Relaxed point defects in ZnIn2SnAs4 (I-42m)

Each is one defect in a periodic cell, named by the atoms that it adds and removes. Nearby atoms may have rearranged, and its site needn't be the most stable one. Unless it was free, the lattice is the bulk crystal's, which may come from another functional.

As in place of one In atom (As25In11Sn6Zn6), relaxed in r2SCAN+rVV10:
48
Lattice="2.9777 -8.9332 -5.9819 2.9777 8.9332 -5.9819 8.9332 -2.9777 5.9819" pbc="T T T"
In 5.953 -2.963 -8.958
As 5.921 2.964 -8.999
As 4.406 -4.417 -7.415
As 7.516 -1.548 -7.392
As 4.431 1.593 -7.35
Zn 3.003 -8.904 -5.958
Sn 5.99 -5.957 -6.007
Zn 8.966 -2.966 -5.981
Sn 5.956 -0.01 -5.954
Zn 8.912 2.918 -6.011
Sn 5.919 5.929 -6
As 7.536 -4.402 -4.568
As 4.461 -7.472 -4.531
As 13.477 -4.377 -4.538
As 4.393 -1.586 -4.55
As 10.374 -1.531 -4.548
As 7.516 1.54 -4.542
As 4.386 4.399 -4.53
In 5.975 -8.955 -2.994
In 8.951 -5.953 -3.001
In 5.932 -3.037 -3.015
In 11.941 -2.928 -2.977
In 2.974 -0.022 -2.998
In 8.913 -0.026 -2.976
In 5.967 2.977 -2.996
In 11.858 2.998 -2.987
As 4.473 -4.596 -1.454
As 4.547 1.407 -1.453
As 10.495 -10.484 -1.414
As 7.399 -7.385 -1.446
As 10.501 -4.511 -1.443
As 7.346 -1.464 -1.434
As 1.402 -1.422 -1.424
As 10.466 1.42 -1.421
As 7.388 4.536 -1.431
Sn 8.967 -8.903 0.018
Zn 11.92 -5.955 -0.037
Sn 8.924 -2.994 -0.014
Zn 5.955 -0.006 -0.015
Zn 11.889 0.019 0.02
Sn 8.938 2.995 0.011
As 7.336 -4.53 1.391
As 4.53 -1.446 1.395
As 10.481 -1.448 1.419
As 7.382 1.416 1.42
As 10.494 -7.301 1.455
In 5.957 -2.97 2.983
In 8.936 -0.014 2.979

As in place of one In atom (As65In31Sn16Zn16, charge +2), relaxed in r2SCAN+rVV10:
128
Lattice="11.9109 11.9109 0 -11.9109 11.9109 0 0 11.9109 11.9637" pbc="T T T"
Zn 0.065 5.963 0.012
Sn -2.971 8.943 0.005
Zn -5.946 11.928 0.002
Zn 0.006 11.929 0.002
Zn 11.846 11.925 0.014
Sn 8.934 14.837 0.003
Sn -2.969 14.898 0.003
Sn 2.974 14.889 0.003
Zn -0.001 17.877 0.002
Sn 2.975 20.841 0.005
As -4.511 7.362 1.421
As 1.432 7.413 1.431
As -7.386 10.509 1.415
As -1.418 10.502 1.419
As 4.541 10.495 1.428
As -4.517 13.336 1.425
As 1.426 13.338 1.433
As 7.361 13.336 1.44
As -7.343 16.448 1.423
As -1.412 16.448 1.424
As 4.535 16.45 1.416
As -4.522 19.292 1.44
As 1.432 19.283 1.432
As -1.415 22.371 1.433
As -1.352 4.478 1.509
As -10.544 13.4 1.508
In 2.991 5.969 2.931
In 8.928 11.896 2.941
In 5.953 8.93 2.991
In 0.002 8.961 2.989
In -2.973 11.916 2.994
In 2.974 11.91 2.985
As -11.905 14.889 2.991
In -5.924 14.884 2.989
In -0.001 14.887 2.991
In 5.924 14.89 2.99
In -2.967 17.864 2.99
In 2.981 17.857 2.994
In 8.918 17.879 3.049
In -0.002 20.81 2.996
In 5.954 20.842 2.992
In 2.994 23.812 3.048
As -4.404 10.363 4.543
As -10.422 16.256 4.469
As 1.551 16.311 4.55
As 7.474 16.317 4.55
As 1.551 22.246 4.549
As -1.495 25.448 4.484
As -1.563 7.546 4.557
As 1.551 10.367 4.553
As -7.482 13.469 4.555
As -1.56 13.474 4.559
As 4.385 13.467 4.561
As -4.394 16.315 4.552
As -7.536 19.407 4.568
As -1.562 19.418 4.57
As 4.393 19.426 4.554
As -4.39 22.282 4.56
Zn -2.985 8.965 5.988
Zn 2.974 8.955 5.979
Sn -0.003 11.921 5.979
Sn 5.948 11.918 5.977
Zn -2.974 14.897 5.983
Zn 2.977 14.907 5.979
Zn 8.938 14.967 5.97
Sn -5.951 17.862 5.979
Sn 0.006 17.864 5.982
Sn 5.943 17.886 5.997
Sn 11.854 17.879 5.986
Zn 2.99 20.85 5.99
Zn -2.973 20.852 5.986
Sn 0.058 23.82 5.99
Sn 5.971 23.817 5.998
Zn 2.975 26.745 5.97
As -1.544 10.363 7.412
As -4.391 13.475 7.412
As 1.567 13.468 7.398
As -7.535 16.313 7.383
As -1.55 16.313 7.41
As 4.403 16.312 7.415
As -10.348 19.41 7.386
As -4.396 19.42 7.409
As 1.561 19.425 7.401
As 7.517 19.435 7.403
As -7.504 22.268 7.416
As -1.549 22.285 7.404
As 4.407 22.27 7.415
As -4.369 25.376 7.376
As 1.563 25.385 7.429
As -1.554 28.227 7.436
In 0.007 14.888 8.948
In -0.003 8.943 8.98
In 2.97 11.91 8.968
In 5.97 14.9 8.967
In -2.972 17.858 8.971
In 2.991 17.884 8.965
In 8.917 17.884 8.982
In -5.952 20.84 8.972
In 0.01 20.831 8.98
In 5.96 20.848 8.974
In -2.975 23.826 8.976
In 2.994 23.813 8.985
In 8.924 23.808 8.968
In 0 26.802 8.998
In 5.947 26.798 8.967
In 2.972 29.768 8.973
As -1.418 13.336 10.513
As 1.42 16.451 10.519
As -7.383 19.291 10.526
As 4.537 19.295 10.533
As -4.537 22.4 10.539
As 1.414 22.407 10.54
As 7.374 22.404 10.545
As -7.395 25.243 10.544
As -1.428 25.244 10.536
As 4.531 25.252 10.538
As -4.533 28.359 10.545
As 1.419 28.362 10.546
As -1.421 31.202 10.533
As -4.516 16.442 10.557
As -1.431 19.263 10.564
As -10.49 22.428 10.569
Sn 2.993 20.863 11.95
Sn 2.989 14.948 11.957
Zn -5.957 17.871 11.957
Zn 5.972 17.891 11.959
Sn 8.926 20.837 11.955
Zn 5.951 23.827 11.959

As in place of one In atom (As65In31Sn16Zn16, charge +1, atomic moments summing to 0.6 μB), relaxed in r2SCAN+rVV10:
128
Lattice="11.9109 11.9109 0 -11.9109 11.9109 0 0 11.9109 11.9637" pbc="T T T"
Sn 2.978 3.008 0.004
Zn 0.035 5.967 0.005
Zn 5.965 5.975 0.002
Sn -2.976 8.936 0
Zn 0.004 11.923 0.001
Zn 5.955 11.921 0.001
Zn 11.864 11.928 0.004
Sn -2.973 14.891 0.001
Sn 2.976 14.888 0.002
Zn -0.001 17.877 0.001
Sn 2.975 20.842 0.001
As -1.406 4.498 1.431
As -4.523 7.37 1.423
As 1.432 7.391 1.436
As -7.385 10.501 1.418
As -1.417 10.491 1.419
As 4.541 10.492 1.427
As -4.521 13.328 1.425
As 1.426 13.335 1.431
As 7.373 13.342 1.434
As -7.356 16.444 1.425
As -1.414 16.444 1.422
As 4.536 16.45 1.417
As -4.523 19.292 1.438
As 1.429 19.286 1.432
As -1.415 22.385 1.431
As -10.53 13.364 1.484
As 0.008 3 2.995
In 2.981 5.947 2.967
In -5.957 8.932 2.989
In -0.001 8.941 2.99
In -2.972 11.907 2.992
In 2.975 11.907 2.987
In 8.939 11.914 2.961
In -5.935 14.88 2.988
In -0.001 14.884 2.991
In 5.936 14.89 2.989
In -2.97 17.861 2.99
In 2.98 17.859 2.992
In 8.929 17.864 3.008
In -5.956 20.842 2.994
In -0.001 20.823 2.996
In 2.985 23.814 3.026
As -4.4 10.354 4.546
As -10.371 16.271 4.542
As 1.551 16.311 4.549
As 7.489 16.319 4.545
As -1.504 25.417 4.517
As -1.561 7.52 4.555
As 1.551 10.358 4.55
As -7.49 13.461 4.556
As -1.559 13.467 4.558
As 4.389 13.466 4.559
As -4.396 16.309 4.55
As -7.526 19.411 4.561
As -1.561 19.418 4.564
As 4.395 19.424 4.555
As -4.39 22.284 4.551
As 1.554 22.251 4.553
Zn -2.976 8.95 5.984
Zn 2.975 8.943 5.979
Sn 0 11.914 5.98
Sn 5.952 11.915 5.979
Zn -2.974 14.894 5.983
Zn 2.978 14.903 5.98
Zn 8.94 14.945 5.97
Sn -5.955 17.859 5.976
Sn 0.005 17.866 5.983
Sn 5.951 17.879 5.992
Sn 11.886 17.87 5.986
Zn -2.977 20.853 5.981
Zn 2.989 20.85 5.989
Sn 0.035 23.818 5.988
Sn 5.97 23.814 5.992
Zn 2.985 26.75 5.986
As -1.547 10.359 7.412
As -4.392 13.47 7.409
As 1.567 13.464 7.399
As -7.527 16.312 7.391
As -1.548 16.311 7.411
As 4.405 16.314 7.413
As -10.352 19.418 7.399
As -4.396 19.419 7.399
As 1.562 19.424 7.405
As 7.517 19.431 7.406
As -7.505 22.264 7.411
As -1.549 22.274 7.406
As 4.409 22.269 7.417
As -4.378 25.38 7.383
As 1.559 25.375 7.428
As -1.553 28.228 7.429
In 0.001 8.941 8.978
In 2.974 11.904 8.969
In -5.968 14.888 8.961
In 0.01 14.886 8.958
In 5.965 14.894 8.968
In -2.978 17.858 8.967
In 2.987 17.875 8.97
In 8.923 17.877 8.982
In -5.954 20.835 8.968
In 0.005 20.834 8.979
In 5.962 20.847 8.978
In -2.979 23.82 8.971
In 2.988 23.81 8.987
In 8.932 23.814 8.971
In -0.002 26.799 8.989
In 2.97 29.766 8.969
As -1.427 13.344 10.519
As -4.544 16.447 10.532
As 1.42 16.449 10.531
As -7.388 19.288 10.524
As -1.431 19.272 10.545
As 4.536 19.293 10.534
As -4.54 22.397 10.535
As 1.417 22.399 10.545
As 7.376 22.407 10.546
As -7.391 25.245 10.539
As -1.43 25.24 10.533
As 4.532 25.249 10.536
As -4.537 28.357 10.546
As 1.416 28.358 10.545
As -1.423 31.204 10.533
As -10.493 22.421 10.562
Sn 8.917 26.784 11.949
Zn -5.959 17.876 11.955
Sn 8.93 20.843 11.961
Sn 2.988 20.85 11.961
Zn -5.952 23.832 11.962
